Relaxed structures: Pnnm CaCl2(010) on R-3c Al2O3(0001)

4 cells of CaCl2(010) on 5 of Al2O3(0001), with [001] along [10-10]; the film is strained by −0.7% and −4.3% in the plane and +3.3% along its normal. The learned potential PET-MAD placed the film on the substrate, for up to three pairs of terminations. DFT then relaxed up to 6 Å on each side of the interface, with the rest of the substrate held and the rest of the film rigid, and the same atoms of each slab alone.

The interface (80 Al, 24 Ca, 48 Cl and 120 O atoms), relaxed in r2SCAN+rVV10:
272
Lattice="0 8.2256 0 -11.8726 -4.1128 0 0 0 50.4" pbc="T T F"
Al -7.123 -1.37 6.951
Al -9.498 2.742 6.951
Al -4.748 2.742 6.951
Al 0.001 2.742 6.951
Al -2.374 6.855 6.951
O -11.069 -2.845 7.144
O -8.802 -1.332 7.143
O -4.053 -1.332 7.143
O -10.998 0.062 7.143
O -6.249 0.062 7.143
O -1.5 0.062 7.143
O -8.694 1.268 7.144
O -3.945 1.268 7.144
O -11.176 2.781 7.143
O -6.427 2.781 7.143
O -1.678 2.781 7.143
O -8.623 4.175 7.143
O -3.874 4.175 7.143
O -6.32 5.381 7.144
O -1.571 5.381 7.144
Al -9.498 -2.743 8.026
Al -7.123 1.37 8.026
Al -2.374 1.37 8.026
Al -4.749 5.483 8.026
Al 0 5.483 8.026
Al -9.498 0 8.289
Al -4.749 0 8.289
Al 0 0 8.289
Al -7.123 4.112 8.289
Al -2.374 4.112 8.289
O -8.02 -2.742 9.291
O -10.239 -1.463 9.29
O -5.489 -1.463 9.29
O -7.861 0.089 9.29
O -3.112 0.089 9.29
O -10.395 1.371 9.291
O -5.646 1.371 9.291
O -0.896 1.371 9.291
O -7.864 2.649 9.29
O -3.115 2.649 9.29
O -10.235 4.202 9.29
O -5.486 4.202 9.29
O -0.737 4.202 9.29
O -3.271 5.484 9.291
O -0.74 6.762 9.29
Al -7.123 -1.372 10.165
Al -9.498 2.741 10.165
Al -4.749 2.741 10.165
Al 0 2.741 10.165
Al -2.374 6.854 10.165
Al -9.498 -2.742 10.622
Al -7.124 1.371 10.622
Al -2.375 1.371 10.622
Al -4.749 5.484 10.622
Al 0 5.484 10.622
O -11.145 -2.631 11.467
O -8.578 -1.371 11.467
O -11.145 -0.111 11.467
O -6.396 -0.111 11.467
O -1.647 -0.111 11.467
O -8.771 1.482 11.467
O -4.022 1.482 11.467
O -10.953 2.742 11.467
O -6.203 2.742 11.467
O -1.454 2.742 11.467
O -8.771 4.001 11.467
O -4.022 4.001 11.467
O -6.396 5.595 11.467
O -1.647 5.595 11.467
O -3.829 6.855 11.467
Al -9.498 0 12.305
Al -4.749 0 12.305
Al 0 0 12.305
Al -7.124 4.113 12.305
Al -2.374 4.113 12.305
Al -7.124 -1.371 12.788
Al -9.498 2.742 12.788
Al -4.749 2.742 12.788
Al 0 2.742 12.788
Al -2.374 6.855 12.788
O -10.225 -1.259 13.626
O -5.476 -1.259 13.626
O -8.044 0 13.626
O -3.295 0 13.626
O -10.225 1.26 13.626
O -5.476 1.26 13.626
O -0.727 1.259 13.626
O -7.851 2.853 13.626
O -3.102 2.853 13.626
O -10.418 4.113 13.626
O -5.669 4.113 13.626
O -0.92 4.113 13.626
O -7.851 5.372 13.626
O -3.102 5.372 13.626
O -0.727 6.966 13.626
Al -9.498 -2.742 14.464
Al -7.124 1.371 14.464
Al -2.374 1.371 14.464
Al -4.749 5.484 14.464
Al 0 5.484 14.464
Al -9.498 0 14.947
Al -4.749 0 14.947
Al 0 0 14.947
Al -7.124 4.113 14.947
Al -2.374 4.113 14.947
O -10.953 -2.742 15.785
O -8.771 -1.482 15.785
O -11.145 0.111 15.785
O -6.396 0.111 15.785
O -1.647 0.111 15.785
O -8.578 1.371 15.785
O -3.829 1.371 15.785
O -11.145 2.631 15.785
O -6.396 2.63 15.785
O -1.647 2.631 15.785
O -8.771 4.224 15.785
O -4.022 4.224 15.785
O -6.203 5.484 15.785
O -1.454 5.484 15.785
O -4.022 6.743 15.785
Al -7.124 -1.371 16.623
Al -9.498 2.742 16.623
Al -4.749 2.742 16.623
Al 0 2.742 16.623
Al -2.374 6.855 16.623
Al -9.498 -2.742 17.105
Al -7.124 1.371 17.105
Al -2.374 1.371 17.105
Al -4.749 5.484 17.105
Al 0 5.484 17.105
O -7.851 -2.631 17.943
O -10.418 -1.371 17.943
O -5.669 -1.371 17.943
O -7.851 -0.111 17.943
O -3.102 -0.111 17.943
O -10.225 1.482 17.943
O -5.476 1.482 17.943
O -0.727 1.482 17.943
O -8.044 2.742 17.943
O -3.295 2.742 17.943
O -10.225 4.001 17.943
O -5.476 4.001 17.943
O -0.727 4.001 17.943
O -3.102 5.595 17.943
O -0.92 6.855 17.943
Al -9.521 -0.025 18.8
Al -4.738 -0.006 18.796
Al -0.028 0.029 18.79
Al -7.08 4.116 18.782
Al -2.378 4.117 18.796
Al -9.497 2.739 19.145
Al -7.114 -1.366 19.264
Al -4.732 2.734 19.272
Al -0.029 2.751 19.278
Al -2.375 6.843 19.279
O -11.135 -2.842 20.108
O -8.771 -1.264 20.143
O -4.02 -1.27 20.103
O -10.955 -0.014 20.123
O -6.23 0.016 20.098
O -1.446 0.003 20.098
O -4.008 1.263 20.139
O -6.413 2.842 20.093
O -1.666 2.824 20.111
O -3.855 4.119 20.103
O -6.435 5.369 20.113
O -1.618 5.369 20.09
O -8.772 1.35 20.176
O -11.008 2.816 20.224
O -8.678 4.048 20.222
Al -9.546 -2.706 21.094
Al -7.077 1.364 21.059
Al -2.382 1.371 21.149
Al -4.729 5.481 21.126
Al -0.04 5.449 21.178
Al -9.53 -0.028 21.439
Al -4.716 -0.001 21.408
Al -0.052 0.026 21.423
Al -7.105 4.122 21.408
Al -2.396 4.101 21.387
Al -9.56 2.745 21.729
O -5.448 -1.415 22.2
O -5.554 4.201 22.242
O -3.247 5.425 22.232
O -0.736 6.817 22.199
O -7.912 0.094 22.286
O -3.159 0.07 22.342
O -10.358 1.309 22.263
O -5.65 1.332 22.27
O -0.885 1.343 22.266
O -7.873 2.696 22.275
O -3.095 2.688 22.287
O -10.301 4.234 22.292
O -0.828 4.201 22.253
O -8.024 5.442 22.314
O -10.236 -1.435 22.361
Al -7.063 -1.381 22.687
Al -4.75 2.764 22.728
Al -0.075 2.775 22.773
Al -2.363 6.793 22.756
Ca -9.5 -2.918 24.225
Ca -7.547 1.488 24.207
Cl -7.122 -1.239 24.874
Cl -5.019 2.577 24.909
Cl -0.109 2.521 24.968
Cl -1.991 6.652 24.961
Ca -2.57 1.083 25.349
Cl -9.482 2.946 25.408
Cl -4.431 -0.308 26.848
Cl -9.309 -1.721 27.04
Cl -2.855 2.942 27.246
Cl -5.878 4.856 27.375
Ca -3.135 5.639 27.447
Cl -7.214 1.463 27.512
Cl -0.667 0.426 27.608
Cl -0.418 5.012 27.591
Ca -6.931 -1.069 28.257
Ca -11.357 -1.424 28.719
Ca -5.105 2.632 28.831
Ca -10.921 2.768 28.819
Cl -9.675 0.678 29.935
Cl -3.739 0.678 29.935
Cl -9.675 4.791 29.935
Cl -3.739 4.791 29.935
Cl -6.706 -1.379 31.056
Cl -6.706 2.733 31.056
Cl -0.769 2.733 31.056
Cl -0.769 6.846 31.056
Ca -8.105 0.678 32.166
Ca -2.168 0.678 32.166
Ca -8.105 4.791 32.166
Ca -2.168 4.791 32.166
Cl -9.509 -1.377 33.273
Cl -9.509 2.736 33.273
Cl -3.572 2.736 33.273
Cl -3.572 6.848 33.273
Cl -6.542 0.679 34.405
Cl -0.606 0.679 34.405
Cl -6.542 4.792 34.405
Cl -0.606 4.792 34.405
Ca -11.073 -1.377 35.511
Ca -5.137 -1.377 35.511
Ca -11.073 2.736 35.511
Ca -5.137 2.736 35.511
Cl -9.675 0.678 36.622
Cl -3.739 0.678 36.622
Cl -9.675 4.791 36.622
Cl -3.739 4.791 36.622
Cl -6.706 -1.379 37.743
Cl -6.706 2.733 37.743
Cl -0.769 2.733 37.743
Cl -0.769 6.846 37.743
Ca -8.104 0.678 38.845
Ca -2.168 0.678 38.845
Ca -8.104 4.79 38.845
Ca -2.168 4.79 38.845
Cl -9.598 -1.379 39.847
Cl -9.598 2.733 39.847
Cl -3.662 2.733 39.847
Cl -3.662 6.846 39.847
Cl -6.686 0.672 41.166
Cl -0.75 0.672 41.166
Cl -6.686 4.785 41.166
Cl -0.75 4.785 41.166
Ca -11.024 -1.384 42.136
Ca -5.088 -1.384 42.136
Ca -11.024 2.729 42.136
Ca -5.088 2.728 42.136
Cl -9.99 -3.441 43.445
Cl -9.99 0.672 43.445
Cl -4.053 0.672 43.445
Cl -4.053 4.785 43.445

The strained slab of Pnnm CaCl2(010) alone (24 Ca and 48 Cl atoms), relaxed in r2SCAN+rVV10:
72
Lattice="0 8.2256 0 -11.8726 -4.1128 0 0 0 33.6" pbc="T T F"
Cl -7.101 -1.376 7.178
Cl -7.038 2.735 7.226
Cl -1.082 2.74 7.236
Cl -1.105 6.854 7.218
Ca -8.099 0.681 8.512
Ca -2.148 0.687 8.517
Ca -8.094 4.792 8.512
Ca -2.147 4.797 8.518
Cl -9.685 -1.378 9.497
Cl -9.697 2.738 9.478
Cl -3.749 2.742 9.482
Cl -3.755 6.852 9.475
Cl -6.664 0.687 10.8
Cl -0.733 0.686 10.811
Cl -6.663 4.801 10.801
Cl -0.733 4.802 10.812
Ca -11.108 -1.368 11.81
Ca -5.17 -1.368 11.806
Ca -11.104 2.745 11.808
Ca -5.169 2.743 11.805
Cl -9.707 0.687 12.912
Cl -3.77 0.687 12.912
Cl -9.707 4.8 12.912
Cl -3.77 4.8 12.912
Cl -6.737 -1.37 14.033
Cl -6.737 2.743 14.033
Cl -0.801 2.743 14.033
Cl -0.801 6.855 14.033
Ca -8.136 0.688 15.143
Ca -2.2 0.688 15.143
Ca -8.136 4.801 15.143
Ca -2.2 4.801 15.143
Cl -9.54 -1.368 16.25
Cl -9.54 2.745 16.25
Cl -3.604 2.745 16.25
Cl -3.604 6.858 16.25
Cl -6.573 0.689 17.381
Cl -0.637 0.689 17.381
Cl -6.573 4.801 17.381
Cl -0.637 4.801 17.381
Ca -11.105 -1.368 18.488
Ca -5.168 -1.368 18.488
Ca -11.105 2.745 18.488
Ca -5.168 2.745 18.488
Cl -9.707 0.687 19.599
Cl -3.77 0.687 19.599
Cl -9.707 4.8 19.599
Cl -3.77 4.8 19.599
Cl -6.737 -1.37 20.72
Cl -6.737 2.743 20.72
Cl -0.801 2.743 20.72
Cl -0.801 6.855 20.72
Ca -8.136 0.687 21.821
Ca -2.2 0.687 21.821
Ca -8.136 4.8 21.821
Ca -2.2 4.8 21.821
Cl -9.63 -1.37 22.823
Cl -9.63 2.743 22.823
Cl -3.693 2.743 22.823
Cl -3.693 6.856 22.823
Cl -6.718 0.681 24.142
Cl -0.781 0.681 24.142
Cl -6.718 4.794 24.142
Cl -0.781 4.794 24.142
Ca -11.055 -1.375 25.113
Ca -5.119 -1.375 25.113
Ca -11.055 2.738 25.113
Ca -5.119 2.738 25.113
Cl -10.021 -3.432 26.422
Cl -10.021 0.681 26.422
Cl -4.085 0.681 26.422
Cl -4.085 4.794 26.422
